Relaxed surfaces of Fe3Al3Si2 (P-1)

Miller indices refer to the conventional cell with roughly a = 4.7 Å, b = 6.2 Å, c = 7.4 Å, alpha = 102.7°, beta = 100.9°, gamma = 98.5°. A slab's termination, or an adsorbate's site, needn't be the most stable one. Unless it was free, the lattice is the bulk crystal's, which may come from another functional.

A (10-1) slab (24 Al, 24 Fe and 16 Si atoms), relaxed in RPBE:
64
Lattice="8.0551 0 0 3.6478 11.9372 0 0 0 21.5158" pbc="T T F"
Si 8.111 3.946 7.207
Al 1.959 5.89 7.176
Si 9.935 9.914 7.207
Al 3.783 11.858 7.176
Fe 3.637 3.997 7.251
Al 5.749 5.337 7.311
Fe 5.461 9.966 7.251
Al 7.573 11.306 7.311
Al 5.622 2.285 7.548
Al 7.446 8.253 7.548
Si 2.313 2.107 7.674
Si 4.137 8.076 7.674
Fe 7.915 5.941 8.284
Fe 9.739 11.909 8.284
Fe 8.078 2.064 8.415
Fe 9.902 8.033 8.415
Fe 1.968 0.074 8.726
Fe 3.792 6.043 8.726
Fe 1.818 4.02 9.043
Fe 3.642 9.989 9.043
Al 4.253 3.729 9.58
Si 7.438 4.003 9.614
Al 6.076 9.697 9.58
Si 9.262 9.972 9.614
Al 4.173 0.419 9.684
Al 5.997 6.387 9.684
Al 7.808 0.271 10.047
Al 9.632 6.24 10.047
Si 1.739 1.985 10.113
Fe 5.948 2.038 10.082
Si 3.563 7.954 10.113
Fe 7.772 8.007 10.082
Si 2.052 4.103 11.403
Fe 5.898 4.05 11.434
Fe 7.722 10.019 11.434
Si 3.876 10.072 11.403
Al 4.038 5.818 11.468
Al 5.862 11.786 11.468
Al 7.673 5.67 11.832
Al 9.497 11.638 11.832
Si 4.408 2.085 11.901
Al 7.594 2.36 11.936
Si 6.232 8.054 11.901
Al 9.418 8.328 11.936
Fe 1.974 2.069 12.473
Fe 3.797 8.037 12.473
Fe 8.055 0.046 12.79
Fe 9.879 6.015 12.79
Fe 3.768 4.025 13.101
Fe 5.592 9.993 13.101
Fe 3.931 0.148 13.231
Fe 5.755 6.116 13.231
Si 1.479 3.981 13.842
Si 3.303 9.95 13.842
Al 6.224 3.804 13.967
Al 8.048 9.772 13.967
Al 6.097 0.751 14.204
Al 7.921 6.72 14.204
Al 1.833 0.199 14.34
Si 3.735 2.143 14.309
Fe 8.21 2.091 14.265
Al 3.657 6.167 14.34
Si 5.559 8.112 14.309
Fe 10.034 8.06 14.265

A (10-1) slab with H added as an adsorbate (24 Al, 24 Fe, 1 H and 16 Si atoms, net moment 1.6 μB), relaxed in RPBE with the first 32 atoms held:
65
Lattice="8.0551 0 0 3.6478 11.9372 0 0 0 21.5158" pbc="T T F"
Al 1.959 5.89 5.926
Al 3.783 11.858 5.926
Si 8.111 3.946 5.957
Fe 3.637 3.997 6.001
Si 9.935 9.914 5.957
Fe 5.461 9.966 6.001
Al 5.749 5.337 6.061
Al 7.573 11.306 6.061
Al 5.622 2.285 6.298
Al 7.446 8.253 6.298
Si 2.313 2.107 6.424
Si 4.137 8.076 6.424
Fe 7.915 5.941 7.034
Fe 9.739 11.909 7.034
Fe 8.078 2.064 7.165
Fe 9.902 8.033 7.165
Fe 1.968 0.074 7.476
Fe 3.792 6.043 7.476
Fe 1.818 4.02 7.793
Fe 3.642 9.989 7.793
Al 4.253 3.729 8.33
Al 6.076 9.697 8.33
Al 4.173 0.419 8.434
Si 7.438 4.003 8.364
Al 5.997 6.387 8.434
Si 9.262 9.972 8.364
Al 7.808 0.271 8.797
Fe 5.948 2.038 8.832
Al 9.632 6.24 8.797
Fe 7.772 8.007 8.832
Si 1.739 1.985 8.863
Si 3.563 7.954 8.863
Si 3.873 10.068 10.129
Si 2.03 4.103 10.154
Fe 5.89 4.058 10.189
Al 4.026 5.828 10.216
Fe 7.71 10.024 10.187
Al 5.86 11.786 10.211
Si 4.384 2.086 10.633
Al 7.669 5.672 10.581
Al 9.464 11.65 10.581
Si 6.226 8.08 10.66
Al 9.412 8.335 10.682
Al 7.627 2.403 10.813
Fe 2.017 2.071 11.169
Fe 3.792 8.052 11.238
Fe 8.04 0.041 11.369
Fe 9.87 6.017 11.546
Fe 3.777 4.039 11.842
Fe 5.574 10.021 11.882
Fe 3.898 0.151 12.005
Fe 5.755 6.13 11.966
Si 3.281 10.024 12.547
Si 1.445 3.934 12.576
Al 8.024 9.789 12.724
Al 6.23 3.823 12.751
Al 6.141 0.748 12.936
Al 7.919 6.741 12.948
Si 3.757 2.152 13.029
Fe 10.055 8.077 13.001
Al 1.707 0.315 13.063
Al 3.658 6.16 13.079
Si 5.554 8.122 13.064
Fe 8.13 2.174 13.226
H 0.957 1.228 14.375

A (10-1) slab with O added as an adsorbate (24 Al, 24 Fe, 1 O and 16 Si atoms), relaxed in RPBE with the first 32 atoms held:
65
Lattice="8.0551 0 0 3.6478 11.9372 0 0 0 21.5158" pbc="T T F"
Al 1.959 5.89 5.926
Al 3.783 11.858 5.926
Si 8.111 3.946 5.957
Fe 3.637 3.997 6.001
Si 9.935 9.914 5.957
Fe 5.461 9.966 6.001
Al 5.749 5.337 6.061
Al 7.573 11.306 6.061
Al 5.622 2.285 6.298
Al 7.446 8.253 6.298
Si 2.313 2.107 6.424
Si 4.137 8.076 6.424
Fe 7.915 5.941 7.034
Fe 9.739 11.909 7.034
Fe 8.078 2.064 7.165
Fe 9.902 8.033 7.165
Fe 1.968 0.074 7.476
Fe 3.792 6.043 7.476
Fe 1.818 4.02 7.793
Fe 3.642 9.989 7.793
Al 4.253 3.729 8.33
Al 6.076 9.697 8.33
Al 4.173 0.419 8.434
Si 7.438 4.003 8.364
Al 5.997 6.387 8.434
Si 9.262 9.972 8.364
Al 7.808 0.271 8.797
Fe 5.948 2.038 8.832
Al 9.632 6.24 8.797
Fe 7.772 8.007 8.832
Si 1.739 1.985 8.863
Si 3.563 7.954 8.863
Si 2.043 4.106 10.134
Fe 5.908 4.017 10.221
Al 4.049 5.821 10.215
Fe 7.725 10.02 10.184
Si 3.875 10.075 10.154
Al 5.864 11.778 10.215
Al 7.669 5.652 10.598
Si 6.231 8.043 10.65
Al 9.489 11.662 10.588
Si 4.401 2.083 10.681
Al 7.632 2.376 10.679
Al 9.421 8.342 10.686
Fe 1.963 2.06 11.185
Fe 3.804 8.039 11.224
Fe 8.043 0.06 11.546
Fe 9.879 6.032 11.518
Fe 3.736 4.032 11.825
Fe 5.59 9.981 11.844
Fe 3.922 0.164 11.997
Fe 5.76 6.104 12.018
Si 1.519 4.007 12.586
Si 3.287 9.967 12.587
Al 8.053 9.79 12.723
Al 6.001 3.813 12.786
Al 6.047 0.755 12.972
Al 7.932 6.73 12.959
Fe 10.035 8.072 13.013
Al 1.824 0.128 13.092
Fe 8.334 2.095 13.051
Si 3.45 2.158 13.064
Al 3.642 6.17 13.08
Si 5.566 8.112 13.062
O 6.508 2.359 13.787

A (10-1) slab with N added as an adsorbate (24 Al, 24 Fe, 1 N and 16 Si atoms, net moment 0.6 μB), relaxed in RPBE with the first 32 atoms held:
65
Lattice="8.0551 0 0 3.6478 11.9372 0 0 0 21.5158" pbc="T T F"
Al 1.959 5.89 5.926
Al 3.783 11.858 5.926
Si 8.111 3.946 5.957
Fe 3.637 3.997 6.001
Si 9.935 9.914 5.957
Fe 5.461 9.966 6.001
Al 5.749 5.337 6.061
Al 7.573 11.306 6.061
Al 5.622 2.285 6.298
Al 7.446 8.253 6.298
Si 2.313 2.107 6.424
Si 4.137 8.076 6.424
Fe 7.915 5.941 7.034
Fe 9.739 11.909 7.034
Fe 8.078 2.064 7.165
Fe 9.902 8.033 7.165
Fe 1.968 0.074 7.476
Fe 3.792 6.043 7.476
Fe 1.818 4.02 7.793
Fe 3.642 9.989 7.793
Al 4.253 3.729 8.33
Al 6.076 9.697 8.33
Al 4.173 0.419 8.434
Si 7.438 4.003 8.364
Al 5.997 6.387 8.434
Si 9.262 9.972 8.364
Al 7.808 0.271 8.797
Fe 5.948 2.038 8.832
Al 9.632 6.24 8.797
Fe 7.772 8.007 8.832
Si 1.739 1.985 8.863
Si 3.563 7.954 8.863
Si 2.047 4.104 10.149
Si 3.862 10.072 10.133
Fe 5.901 4.051 10.185
Al 4.035 5.807 10.206
Fe 7.721 9.999 10.224
Al 5.861 11.797 10.208
Al 7.66 5.695 10.601
Al 9.498 11.609 10.602
Si 4.409 2.081 10.651
Al 7.59 2.363 10.687
Si 6.217 8.043 10.655
Al 9.47 8.369 10.711
Fe 1.972 2.072 11.234
Fe 3.822 8.026 11.156
Fe 8.051 0.049 11.534
Fe 9.867 6.028 11.501
Fe 3.76 4.018 11.847
Fe 5.576 9.999 11.811
Fe 3.934 0.135 11.996
Fe 5.737 6.118 11.993
Si 1.459 4.019 12.577
Si 3.337 9.918 12.569
Al 6.217 3.818 12.725
Al 7.829 9.787 12.847
Al 6.097 0.769 12.954
Fe 8.223 2.095 13.009
Al 7.856 6.694 13.012
Si 5.349 8.122 13.032
Al 1.826 0.187 13.077
Si 3.738 2.143 13.057
Al 3.624 6.152 13.059
Fe 10.061 8.072 13.084
N 8.412 8.301 13.825

A (10-1) slab (36 Al, 36 Fe and 24 Si atoms), relaxed in r2SCAN:
96
Lattice="8.0086 0 0 3.7247 11.8183 0 0 0 25.5345" pbc="T T F"
Si 8.141 3.931 7.139
Al 1.929 5.839 7.125
Si 10.004 9.84 7.139
Al 3.791 11.748 7.125
Fe 3.611 3.967 7.163
Fe 5.474 9.877 7.163
Al 5.78 5.243 7.298
Al 7.642 11.152 7.298
Al 5.697 2.295 7.495
Al 7.559 8.204 7.495
Si 2.281 2.081 7.586
Si 4.143 7.99 7.586
Fe 8.071 2.036 8.332
Fe 7.89 5.906 8.336
Fe 9.933 7.945 8.332
Fe 9.752 11.815 8.336
Fe 1.949 0.06 8.585
Fe 3.811 5.969 8.585
Fe 1.838 3.958 8.953
Fe 3.7 9.867 8.953
Al 4.245 3.691 9.478
Si 7.414 3.911 9.514
Al 6.108 9.6 9.478
Si 9.276 9.82 9.514
Al 4.062 0.419 9.64
Al 5.924 6.328 9.64
Al 7.848 0.261 9.947
Al 9.711 6.17 9.947
Si 1.768 1.947 10.02
Fe 5.918 1.981 9.983
Si 3.63 7.856 10.02
Fe 7.78 7.89 9.983
Si 2.032 4.009 11.307
Fe 5.89 3.998 11.308
Si 3.894 9.918 11.307
Fe 7.752 9.908 11.308
Al 4.005 5.684 11.381
Al 5.868 11.593 11.381
Al 7.687 5.696 11.522
Al 9.549 11.605 11.522
Si 4.377 2.11 11.806
Al 7.623 2.292 11.842
Si 6.239 8.019 11.806
Al 9.486 8.202 11.842
Fe 2.04 2.029 12.373
Fe 3.902 7.939 12.373
Fe 1.874 5.899 12.568
Fe 3.736 11.808 12.568
Fe 3.927 0.083 12.966
Fe 5.79 5.992 12.966
Fe 3.761 3.953 13.162
Fe 5.623 9.862 13.162
Al 6.186 3.69 13.692
Si 1.424 3.872 13.729
Al 8.049 9.599 13.692
Si 3.286 9.781 13.729
Al 6.123 0.286 14.012
Al 7.985 6.196 14.012
Al 1.795 0.298 14.153
Si 3.769 1.973 14.228
Fe 7.92 1.984 14.227
Al 3.658 6.207 14.153
Si 5.631 7.882 14.228
Fe 9.782 7.893 14.227
Si 4.033 4.035 15.514
Si 5.895 9.945 15.514
Fe 7.892 4.001 15.552
Al 5.961 5.721 15.588
Fe 9.754 9.91 15.552
Al 7.824 11.63 15.588
Al 9.747 5.563 15.895
Al 11.61 11.472 15.895
Si 6.396 2.071 16.021
Si 8.258 7.98 16.021
Al 1.555 2.291 16.057
Al 3.418 8.2 16.057
Fe 3.963 2.024 16.581
Fe 5.825 7.933 16.581
Fe 1.989 0.013 16.949
Fe 3.852 5.922 16.949
Fe 5.92 0.076 17.199
Fe 5.738 3.946 17.202
Fe 7.782 5.985 17.199
Fe 7.601 9.855 17.202
Si 3.52 3.901 17.948
Si 5.382 9.81 17.948
Al 8.112 3.687 18.039
Al 9.975 9.597 18.039
Al 8.03 0.739 18.236
Al 9.892 6.648 18.236
Al 3.872 0.143 18.41
Fe 2.19 2.015 18.371
Si 5.668 2.051 18.396
Al 5.734 6.052 18.41
Fe 4.052 7.924 18.371
Si 7.53 7.96 18.396

A (100) slab (36 Al, 36 Fe and 24 Si atoms), relaxed in r2SCAN:
96
Lattice="8.4024 0 0 1.8913 10.5428 0 0 0 28.0503" pbc="T T F"
Al 8.165 4.751 6.991
Al 4.91 10.022 6.991
Si 8.463 2.133 7.75
Si 5.207 7.404 7.75
Al 3.796 2.947 8.001
Al 8.943 8.218 8.001
Fe 2.109 1.287 8.314
Fe 7.256 6.558 8.314
Al 5.477 4.868 8.427
Al 2.221 10.139 8.427
Fe 4.257 0.477 9.019
Fe 9.404 5.749 9.019
Fe 7.613 3.752 9.094
Fe 4.358 9.023 9.094
Si 1.484 3.341 9.278
Si 6.63 8.612 9.278
Si 6.109 1.985 9.54
Si 2.854 7.256 9.54
Fe 3.235 4.845 9.769
Fe 8.381 10.116 9.769
Fe 8.36 1.457 10.178
Fe 5.105 6.729 10.178
Al 2.097 0.345 10.556
Al 7.243 5.617 10.556
Al 3.581 2.473 10.65
Fe 5.46 3.968 10.742
Al 8.728 7.744 10.65
Fe 2.205 9.24 10.742
Si 7.481 3.139 11.432
Si 4.225 8.41 11.432
Al 1.37 4.94 11.529
Al 6.517 10.211 11.529
Al 7.241 0.237 11.983
Al 3.985 5.509 11.983
Si 1.111 2.04 12.182
Si 6.258 7.312 12.182
Fe 3.17 1.218 12.739
Al 5.053 2.694 12.733
Fe 8.317 6.49 12.739
Al 1.798 7.966 12.733
Al 6.509 4.876 13.064
Al 3.254 10.147 13.064
Fe 8.66 3.708 13.417
Fe 5.405 8.98 13.417
Fe 5.476 0.448 13.693
Fe 2.22 5.719 13.693
Si 2.551 3.268 13.812
Si 7.697 8.54 13.812
Si 7.259 1.936 14.238
Si 4.003 7.208 14.238
Fe 4.334 4.757 14.358
Fe 9.481 10.028 14.358
Fe 1.149 1.496 14.633
Fe 6.296 6.768 14.633
Al 3.3 0.329 14.987
Al 8.447 5.6 14.987
Al 4.756 2.51 15.317
Fe 6.639 3.986 15.312
Al 1.5 7.782 15.317
Fe 3.384 9.258 15.312
Si 8.698 3.164 15.868
Si 5.442 8.436 15.868
Al 2.568 4.967 16.068
Al 7.715 10.239 16.068
Al 8.439 0.265 16.521
Al 5.183 5.536 16.521
Si 2.329 2.066 16.619
Si 7.475 7.337 16.619
Fe 4.349 1.236 17.308
Fe 9.496 6.508 17.308
Al 6.228 2.732 17.4
Al 2.972 8.003 17.4
Al 7.713 4.859 17.494
Al 4.457 10.131 17.494
Fe 1.449 3.747 17.872
Fe 6.596 9.019 17.872
Fe 6.575 0.36 18.282
Fe 3.319 5.631 18.282
Si 3.7 3.22 18.51
Si 8.847 8.491 18.51
Si 8.326 1.864 18.773
Si 5.07 7.135 18.773
Fe 2.196 1.453 18.956
Fe 5.552 4.727 19.032
Fe 7.343 6.724 18.956
Fe 2.297 9.998 19.032
Al 4.333 0.337 19.623
Al 1.077 5.608 19.623
Fe 7.7 3.918 19.736
Fe 4.445 9.189 19.736
Al 6.013 2.258 20.05
Al 2.758 7.529 20.05
Si 1.347 3.072 20.301
Si 6.494 8.343 20.301
Al 1.644 0.454 21.059
Al 6.791 5.725 21.059

A (010) slab (24 Al, 24 Fe and 16 Si atoms), relaxed in r2SCAN with the first 22 atoms held:
64
Lattice="8.0086 0 0 3.9384 8.4389 0 0 0 24.3423" pbc="T T F"
Al 2.246 1.172 10.736
Al 4.215 5.391 10.736
Al 5.999 1.333 10.792
Al 7.968 5.552 10.792
Fe 0.098 0.127 11
Fe 2.067 4.346 11
Fe 6.155 3.991 11.099
Fe 8.124 8.21 11.099
Al 8.263 2.785 11.307
Al 10.232 7.004 11.307
Al 4.007 2.946 11.363
Al 5.976 7.165 11.363
Fe 6.072 0.318 13.048
Fe 2.172 2.674 12.991
Si 6.298 2.681 12.979
Fe 8.041 4.538 13.048
Fe 4.141 6.893 12.991
Si 8.267 6.901 12.979
Si 3.736 0.893 13.142
Si 5.706 5.113 13.142
Al 0.478 0.832 13.316
Al 2.447 5.052 13.316
Si 8.571 2.706 6.993
Si 10.54 6.926 6.993
Fe 7.93 0.426 7.089
Fe 9.899 4.646 7.089
Fe 3.989 2.642 7.164
Fe 5.959 6.861 7.164
Si 5.681 1.033 7.312
Si 7.65 5.253 7.312
Al 2.36 0.814 7.366
Al 4.329 5.034 7.366
Al 5.816 3.285 8.769
Al 7.785 7.504 8.769
Si 2.506 3.23 8.937
Si 4.476 7.449 8.937
Fe 8.207 3.799 9.048
Fe 10.177 8.019 9.048
Si 7.933 1.479 9.082
Si 9.902 5.699 9.082
Fe 4.097 1.419 9.162
Fe 6.066 5.639 9.162
Al 3.866 3.19 14.68
Al 5.835 7.409 14.68
Si 8.769 3.175 14.819
Si 10.738 7.394 14.819
Fe 2.28 1.34 15.005
Si 6.058 1.401 15.045
Fe 4.249 5.56 15.005
Si 8.027 5.621 15.045
Fe 6.296 3.783 15.062
Fe 8.265 8.002 15.062
Al 8.375 1.082 16.515
Al 10.344 5.302 16.515
Fe 8.238 4.196 16.834
Fe 10.207 8.416 16.834
Fe 4.513 4.053 16.887
Fe 6.482 8.273 16.887
Al 4.311 1.429 17.006
Al 6.28 5.649 17.006
Al 2.203 2.798 17.173
Al 4.172 7.018 17.173
Al 6.518 2.615 17.456
Al 8.487 6.835 17.456

A (001) slab (24 Al, 24 Fe and 16 Si atoms), relaxed in r2SCAN with the first 22 atoms held:
64
Lattice="7.232 0 0 2.3098 7.9056 0 0 0 27.2474" pbc="T T F"
Al 2.037 3.109 11.816
Al 6.808 7.061 11.816
Fe 6.562 2.989 11.88
Fe 4.101 6.942 11.88
Al 7.383 0.691 12.52
Al 4.922 4.644 12.52
Si 4.765 1.647 12.898
Si 2.304 5.6 12.898
Fe 2.455 1.183 13.193
Fe 7.226 5.136 13.193
Al 7.902 2.987 14.055
Al 5.441 6.94 14.055
Si 3.239 2.997 14.36
Si 8.01 6.95 14.36
Fe 5.473 3.235 14.49
Fe 3.012 7.188 14.49
Fe 4.391 0.865 15.143
Fe 1.93 4.818 15.143
Si 6.625 1.102 15.273
Si 4.164 5.055 15.273
Al 1.962 1.113 15.578
Al 6.733 5.066 15.578
Al 2.913 3.308 6.839
Al 7.684 7.261 6.839
Si 5.456 3.039 7.298
Si 2.995 6.992 7.298
Fe 7.786 3.143 7.633
Fe 5.325 7.096 7.633
Si 1.794 1.195 7.796
Si 6.565 5.147 7.796
Fe 6.666 1.003 8.157
Fe 4.205 4.956 8.157
Al 4.211 1.205 8.5
Al 1.75 5.158 8.5
Fe 2.454 2.977 9.381
Fe 7.225 6.93 9.381
Si 7.52 2.3 9.912
Si 5.059 6.253 9.912
Al 4.853 3.355 10.099
Al 2.392 7.308 10.099
Al 2.888 0.941 10.748
Fe 5.647 1.059 10.748
Al 7.659 4.893 10.748
Fe 3.186 5.011 10.748
Fe 7.376 2.909 16.509
Fe 4.915 6.862 16.509
Si 5.123 2.436 16.758
Si 2.662 6.389 16.758
Al 2.482 3.326 17.138
Al 7.253 7.278 17.138
Fe 3.335 1.043 17.654
Fe 8.106 4.996 17.654
Al 0.685 0.931 17.793
Al 5.456 4.883 17.793
Fe 4.232 3.007 18.858
Fe 9.003 6.96 18.858
Al 6.988 3.115 19.092
Al 4.527 7.068 19.092
Al 5.257 0.898 19.403
Al 2.795 4.85 19.403
Si 2.478 1.844 19.716
Si 7.249 5.797 19.716
Fe 0.497 0.783 20.191
Fe 5.268 4.736 20.191
